Relaxed crystal structures

NaTlSn2 (I4/mmm), relaxed in r2SCAN:
{"group": "I4/mmm", "cell": {"a": 4.524, "c": 10.515}, "sites": [["Na", "2a", 0, 0, 0], ["Tl", "2b", 0, 0, 0.5], ["Sn", "4d", 0, 0.5, 0.25]]}

Na2MgSn (F-43m), relaxed in r2SCAN:
{"group": "F-43m", "cell": {"a": 7.286}, "sites": [["Sn", "4a", 0, 0, 0], ["Na", "4b", 0.5, 0.5, 0.5], ["Mg", "4c", 0.25, 0.25, 0.25], ["Na", "4d", 0.75, 0.75, 0.75]]}

Na2LiSn (F-43m), relaxed in r2SCAN:
{"group": "F-43m", "cell": {"a": 7.282}, "sites": [["Sn", "4a", 0, 0, 0], ["Na", "4b", 0.5, 0.5, 0.5], ["Li", "4c", 0.25, 0.25, 0.25], ["Na", "4d", 0.75, 0.75, 0.75]]}

Na2LiSn (F-43m), relaxed in PBEsol:
{"group": "F-43m", "cell": {"a": 7.251}, "sites": [["Sn", "4a", 0, 0, 0], ["Na", "4b", 0.5, 0.5, 0.5], ["Li", "4c", 0.25, 0.25, 0.25], ["Na", "4d", 0.75, 0.75, 0.75]]}

Na2LiSn (Fm-3m), relaxed in r2SCAN:
{"group": "Fm-3m", "cell": {"a": 7.414}, "sites": [["Sn", "4a", 0, 0, 0], ["Li", "4b", 0.5, 0.5, 0.5], ["Na", "8c", 0.25, 0.25, 0.25]]}

Na2CdSn (F-43m), relaxed in r2SCAN:
{"group": "F-43m", "cell": {"a": 7.242}, "sites": [["Sn", "4a", 0, 0, 0], ["Na", "4b", 0.5, 0.5, 0.5], ["Cd", "4c", 0.25, 0.25, 0.25], ["Na", "4d", 0.75, 0.75, 0.75]]}

Na2LiSn (P63/mmc), relaxed in r2SCAN:
{"group": "P6_3/mmc", "cell": {"a": 4.961, "c": 10.145}, "sites": [["Li", "2b", 0, 0, 0.25], ["Sn", "2c", "1/3", "2/3", 0.25], ["Na", "4f", "1/3", "2/3", 0.5823]]}

Na2LiSn (R-3m), relaxed in r2SCAN:
{"group": "R-3m", "cell": {"a": 5.114, "c": 27.001}, "sites": [["Sn", "6c", 0, 0, 0.055], ["Na", "6c", 0, 0, 0.1982], ["Li", "6c", 0, 0, 0.3147], ["Na", "6c", 0, 0, 0.4277]]}

Na2LiSn (R-3m), relaxed in r2SCAN:
{"group": "R-3m", "cell": {"a": 5.162, "c": 25.211}, "sites": [["Sn", "6c", 0, 0, 0.066], ["Na", "6c", 0, 0, 0.1962], ["Na", "6c", 0, 0, 0.3156], ["Li", "6c", 0, 0, 0.4287]]}
